Relaxed point defects in CaCdSe2 (R-3m)

Each is one defect in a periodic cell, named by the atoms that it adds and removes. Nearby atoms may have rearranged, and its site needn't be the most stable one. Unless it was free, the lattice is the bulk crystal's, which may come from another functional.

One Se vacancy (Ca16Cd16Se31), relaxed in r2SCAN+rVV10:
63
Lattice="8.2287 -4.7508 -6.6052 0 9.5017 -6.6052 16.4574 9.5017 -6.6052" pbc="T T T"
Se 20.557 11.864 -18.097
Cd 22.53 13.037 -16.576
Se 18.519 10.711 -14.947
Se 22.643 10.747 -14.949
Se 20.588 14.258 -14.934
Ca 10.258 8.325 -13.157
Ca 14.397 8.322 -13.212
Ca 18.518 8.322 -13.212
Ca 12.342 11.892 -13.199
Ca 16.458 11.886 -13.209
Se 12.359 2.362 -11.492
Se 16.458 2.375 -11.507
Se 6.189 5.913 -11.451
Se 10.269 5.913 -11.451
Se 14.4 5.947 -11.475
Se 18.515 5.947 -11.475
Se 12.348 9.522 -11.484
Se 16.458 9.523 -11.485
Se 8.229 9.581 -11.53
Se 10.266 13.108 -11.527
Se 14.403 13.088 -11.481
Se 8.229 2.414 -11.443
Cd 10.386 3.535 -9.971
Cd 8.229 0.009 -9.902
Cd 14.416 3.583 -9.917
Cd 18.5 3.583 -9.917
Cd 16.458 7.142 -9.922
Cd 4.156 7.151 -9.904
Cd 12.302 7.151 -9.904
Cd 6.226 10.622 -9.916
Cd 10.233 10.622 -9.916
Cd 14.398 10.699 -9.899
Cd 12.327 14.241 -9.906
Cd 8.229 5.868 -9.251
Se 10.273 1.246 -8.344
Se 14.397 1.209 -8.342
Se 12.328 4.756 -8.329
Se 16.458 4.759 -8.328
Se 6.161 8.303 -8.321
Se 10.297 8.303 -8.321
Se 14.409 8.319 -8.338
Se 18.506 8.319 -8.338
Se 8.229 11.902 -8.341
Se 12.349 11.902 -8.341
Se 16.458 11.904 -8.332
Ca 8.229 9.497 -6.651
Ca 8.229 -4.724 -6.615
Ca 6.201 -1.176 -6.552
Ca 4.117 2.391 -6.594
Ca 8.229 2.37 -6.597
Ca 2.051 5.955 -6.609
Ca 6.137 5.994 -6.604
Ca 10.322 5.994 -6.604
Ca 14.407 5.955 -6.609
Ca 4.116 9.511 -6.613
Ca 12.342 9.511 -6.613
Se 4.11 0.021 -4.879
Se 2.056 3.586 -4.876
Se 6.192 3.606 -4.921
Cd 2.06 1.198 -3.294
Cd 4.131 4.739 -3.301
Cd 8.229 4.758 -3.308
Se 4.109 2.4 -1.736
